Relaxed point defects in SrSc2Se4 (P2/m)

Each is one defect in a periodic cell, named by the atoms that it adds and removes. Nearby atoms may have rearranged, and its site needn't be the most stable one. Unless it was free, the lattice is the bulk crystal's, which may come from another functional.

Te in place of one Sr atom (Sc16Se32Sr7Te, charge +2), loosely relaxed in r2SCAN:
56
Lattice="-4.4888 7.9781 -7.1499 -4.4888 -7.9781 -7.1499 -13.3643 0 0.0084" pbc="T T T"
Se -7.84 -1.909 -12.482
Se -17.953 -0.081 -12.513
Se -7.869 1.982 -12.285
Se -11.308 0.039 -12.179
Se -14.513 -1.989 -12.146
Se -14.521 2.085 -12.115
Sc -6.856 0.071 -10.774
Sc -16.805 -2.014 -10.728
Sc -10.335 -1.906 -10.695
Sc -10.102 1.984 -10.746
Sc -13.49 -3.994 -10.551
Sc -13.422 0.058 -10.623
Sc -16.722 2.225 -10.582
Sc -13.38 4.021 -10.591
Se -8.989 -3.888 -9.36
Se -19.095 -1.994 -9.31
Se -15.803 0.046 -9.333
Se -8.973 -0.026 -9.27
Se -19.052 2.014 -9.283
Se -8.921 4.032 -9.284
Se -15.782 -3.983 -9.211
Se -12.326 2.033 -9.06
Se -12.42 -1.955 -9.037
Se -15.689 4.077 -9.016
Sr -4.705 -4.205 -7.177
Sr -4.647 -0.013 -7.215
Sr -4.933 4.155 -7.201
Sr -10.788 -7.91 -7.104
Sr -11.052 -3.935 -7.098
Sr -11.071 0.015 -7.068
Sr -10.893 3.959 -7.09
Te -14.708 6.324 -7.109
Se -3.392 -2.005 -5.27
Se -3.461 2.062 -5.274
Se -13.425 4.046 -5.242
Se -13.34 -3.978 -5.069
Se -6.802 -3.94 -4.98
Se -13.313 0.032 -5.033
Se -6.803 0 -5.02
Se -6.887 4.029 -4.984
Se -10.013 -1.961 -4.931
Se -10.061 1.972 -4.907
Sc -15.651 -3.96 -3.697
Sc -15.624 0.028 -3.713
Sc -12.457 2.176 -3.658
Sc -2.338 3.977 -3.691
Sc -5.504 -1.967 -3.631
Sc -5.624 2.031 -3.61
Sc -12.365 -1.981 -3.524
Sc -8.882 0.02 -3.447
Se -14.63 -1.926 -2.182
Se -4.419 0.043 -2.201
Se -14.634 2.019 -2.213
Se -7.821 1.997 -1.904
Se -7.83 -1.956 -1.812
Se -11.181 -0.063 -1.751

Te in place of one Sr atom (Sc16Se32Sr7Te), relaxed in r2SCAN:
56
Lattice="-4.4888 7.9781 -7.1499 -4.4888 -7.9781 -7.1499 -13.3643 0 0.0084" pbc="T T T"
Se -14.536 -2.011 -12.255
Se -14.553 2.039 -12.265
Se -17.876 -0.031 -12.192
Se -11.223 0.036 -12.183
Se -7.852 -2.016 -12.07
Se -7.847 2.012 -12.054
Sc -13.416 0.036 -10.765
Sc -16.763 -2.111 -10.659
Sc -10.221 -1.906 -10.689
Sc -10.125 2.005 -10.677
Sc -16.773 2.158 -10.675
Sc -6.793 4.039 -10.661
Sc -6.734 -4.082 -10.637
Sc -6.833 0.068 -10.556
Se -15.729 0.027 -9.365
Se -9.001 -3.951 -9.262
Se -15.651 -4.045 -9.214
Se -12.439 -1.975 -9.154
Se -12.423 2.026 -9.155
Se -15.668 4.064 -9.23
Se -9.005 4.057 -9.18
Se -19.005 -2.04 -9.123
Se -9.007 0.012 -9.133
Se -19.002 2.053 -9.109
Sr -11.208 -3.979 -7.177
Sr -17.811 -0.013 -7.156
Sr -11.228 4.01 -7.159
Sr -4.515 -4.246 -7.105
Sr -11.245 0.022 -7.141
Sr -4.57 4.189 -7.134
Te -15.284 7.286 -6.848
Se -10.032 -1.997 -5.162
Se -3.36 -2.031 -5.156
Se -3.358 2.034 -5.161
Se -13.45 -4.01 -5.099
Se -6.749 -3.994 -5.052
Se -13.432 0.015 -5.106
Se -6.703 0.018 -5.131
Se -10.046 2.014 -5.141
Se -13.456 4.023 -5.079
Se -6.766 4.038 -5.051
Sc -8.868 0.001 -3.691
Sc -8.941 -3.944 -3.592
Sc -12.361 -2.013 -3.649
Sc -5.585 -1.991 -3.612
Sc -2.256 -0.01 -3.595
Sc -12.362 2.044 -3.629
Sc -5.589 2.023 -3.619
Sc -8.958 3.973 -3.591
Se -11.148 0.022 -2.286
Se -14.533 -1.934 -2.081
Se -7.859 -1.948 -2.068
Se -4.468 0.027 -2.143
Se -14.538 1.925 -2.069
Se -7.858 1.97 -2.056
Sr -6.555 0.004 -0.035

Te in place of one Sr atom (Sc16Se32Sr7Te, charge -2), loosely relaxed in r2SCAN:
56
Lattice="-4.4888 7.9781 -7.1499 -4.4888 -7.9781 -7.1499 -13.3643 0 0.0084" pbc="T T T"
Se -14.59 -1.973 -12.299
Se -14.59 1.969 -12.298
Se -11.182 -0.001 -12.161
Se -7.827 -1.945 -11.965
Se -7.825 1.95 -11.972
Se -17.885 -0.001 -11.849
Sc -13.398 0 -10.802
Sc -10.112 -1.961 -10.654
Sc -10.113 1.965 -10.66
Sc -6.79 -3.978 -10.582
Sc -16.749 -2.059 -10.574
Sc -16.749 2.061 -10.577
Sc -6.792 3.979 -10.583
Sc -6.806 0.003 -10.45
Se -15.616 -4.092 -9.269
Se -15.617 4.092 -9.267
Se -9.043 -4.041 -9.168
Se -12.437 -2.03 -9.201
Se -15.582 0.002 -9.19
Se -12.437 2.029 -9.201
Se -9.042 4.05 -9.161
Se -18.972 -2.082 -8.969
Se -9.032 0.002 -9.049
Se -18.971 2.086 -8.967
Sr -11.33 -4.051 -7.199
Sr -11.353 -0.001 -7.184
Sr -11.33 4.045 -7.2
Sr -17.744 -4.332 -7.078
Sr -17.752 0.001 -7.09
Sr -17.745 4.344 -7.075
Se -10.082 -2.038 -5.267
Se -10.083 2.036 -5.268
Se -6.712 -0.002 -5.172
Se -6.705 -4.058 -5.113
Se -3.341 -2.066 -5.12
Se -13.525 0.001 -5.139
Se -3.343 2.066 -5.119
Se -6.705 4.053 -5.105
Se -13.478 -4.096 -5.047
Se -13.478 4.097 -5.046
Sc -8.943 -0.001 -3.773
Sc -8.945 -3.987 -3.708
Sc -12.399 -2.053 -3.694
Sc -12.399 2.053 -3.695
Sc -8.948 3.984 -3.707
Sc -5.599 -2.014 -3.644
Sc -5.603 2.011 -3.647
Sc -2.306 0 -3.519
Se -11.234 -0.001 -2.455
Se -7.88 -2.003 -2.228
Se -7.879 1.998 -2.224
Se -14.54 -1.946 -2.071
Se -4.566 0 -2.105
Se -14.539 1.948 -2.071
Te -10.21 0.001 0
Sr -6.958 0 -0.043

Te in place of one Sr atom (Sc16Se32Sr7Te, charge -1, atomic moments summing to 0.6 μB), loosely relaxed in r2SCAN:
56
Lattice="-4.4888 7.9781 -7.1499 -4.4888 -7.9781 -7.1499 -13.3643 0 0.0084" pbc="T T T"
Se -14.552 -1.998 -12.257
Se -14.555 1.977 -12.267
Se -11.19 0.011 -12.168
Se -7.813 -1.926 -12.078
Se -7.836 1.974 -12.027
Se -17.841 0.005 -11.948
Sc -13.384 0.002 -10.763
Sc -6.766 -3.986 -10.652
Sc -10.126 -1.94 -10.687
Sc -10.11 1.977 -10.668
Sc -16.733 -2.059 -10.581
Sc -16.74 2.075 -10.596
Sc -6.786 3.998 -10.644
Sc -6.801 0.034 -10.511
Se -15.634 -4.084 -9.233
Se -9.002 -4.004 -9.214
Se -12.402 -2.022 -9.167
Se -15.6 0.009 -9.206
Se -12.412 2.021 -9.165
Se -9.005 4.047 -9.178
Se -15.639 4.088 -9.245
Se -9.004 0.001 -9.094
Se -18.988 -2.056 -9.043
Se -18.988 2.076 -9.034
Sr -11.226 -4.032 -7.182
Sr -11.281 -0.002 -7.159
Sr -11.239 4.016 -7.179
Sr -11.277 7.946 -7.159
Sr -4.468 -4.286 -7.102
Sr -17.791 0.003 -7.121
Sr -4.482 4.279 -7.11
Te -14.924 7.715 -7.112
Se -10.047 -2.034 -5.215
Se -10.058 2.021 -5.191
Se -13.452 -4.094 -5.088
Se -6.726 -4.03 -5.076
Se -3.351 -2.047 -5.148
Se -13.481 0.007 -5.138
Se -6.705 0.005 -5.14
Se -3.361 2.055 -5.139
Se -6.733 4.026 -5.063
Se -13.444 4.094 -5.074
Sc -12.397 -2.075 -3.709
Sc -8.899 -0.016 -3.745
Sc -12.402 2.074 -3.685
Sc -8.94 -3.986 -3.639
Sc -5.579 -2.01 -3.624
Sc -2.285 -0.001 -3.563
Sc -5.591 2.008 -3.611
Sc -8.943 3.978 -3.626
Se -11.235 -0.012 -2.436
Se -7.859 -1.988 -2.157
Se -14.536 -1.948 -2.103
Se -4.522 0.008 -2.104
Se -14.55 1.961 -2.102
Se -7.89 1.954 -2.101

Te in place of one Sr atom (Sc16Se32Sr7Te, charge +1, atomic moments summing to 0.6 μB), loosely relaxed in r2SCAN:
56
Lattice="-4.4888 7.9781 -7.1499 -4.4888 -7.9781 -7.1499 -13.3643 0 0.0084" pbc="T T T"
Se -14.526 -2.01 -12.222
Se -7.856 -1.983 -12.173
Se -17.865 -0.018 -12.228
Se -11.25 0.034 -12.211
Se -7.825 1.929 -12.177
Se -14.541 2.069 -12.225
Sc -13.442 -4.002 -10.688
Sc -16.762 -2.112 -10.668
Sc -10.264 -1.897 -10.711
Sc -13.414 0.051 -10.738
Sc -10.12 1.985 -10.728
Sc -16.753 2.198 -10.654
Sc -6.834 0.063 -10.569
Se -15.757 0.036 -9.39
Se -8.98 -3.915 -9.323
Se -15.669 -4.027 -9.203
Se -19.025 -2.04 -9.175
Se -9.008 0 -9.176
Se -19.018 2.041 -9.16
Se -8.969 4.018 -9.248
Se -15.674 4.077 -9.169
Se -12.432 -1.961 -9.131
Se -12.387 2.026 -9.14
Sr -10.939 -7.952 -7.167
Sr -11.134 -3.948 -7.168
Sr -17.851 -0.018 -7.175
Sr -11.118 3.997 -7.152
Sr -4.688 4.162 -7.162
Sr -4.571 -4.238 -7.126
Sr -11.201 0.025 -7.119
Te -15.063 7.009 -6.92
Se -3.366 -2.033 -5.198
Se -3.373 2.038 -5.204
Se -13.408 -3.997 -5.112
Se -10.029 -1.972 -5.08
Se -13.386 0.021 -5.076
Se -6.726 0.018 -5.109
Se -10.044 2 -5.065
Se -13.428 4.022 -5.117
Se -6.769 -3.978 -5.042
Se -6.797 4.036 -5.042
Sc -2.295 -3.968 -3.601
Sc -12.372 -2.018 -3.619
Sc -5.565 -1.99 -3.619
Sc -15.617 -0.008 -3.628
Sc -8.847 0.01 -3.623
Sc -5.586 2.027 -3.627
Sc -12.379 2.079 -3.618
Sc -2.245 3.899 -3.551
Sc -8.921 -3.936 -3.541
Se -4.446 0.03 -2.172
Se -14.571 -1.956 -2.127
Se -11.188 0.049 -2.148
Se -14.566 1.944 -2.106
Se -7.831 -1.941 -2.002
Se -7.833 1.979 -2.011
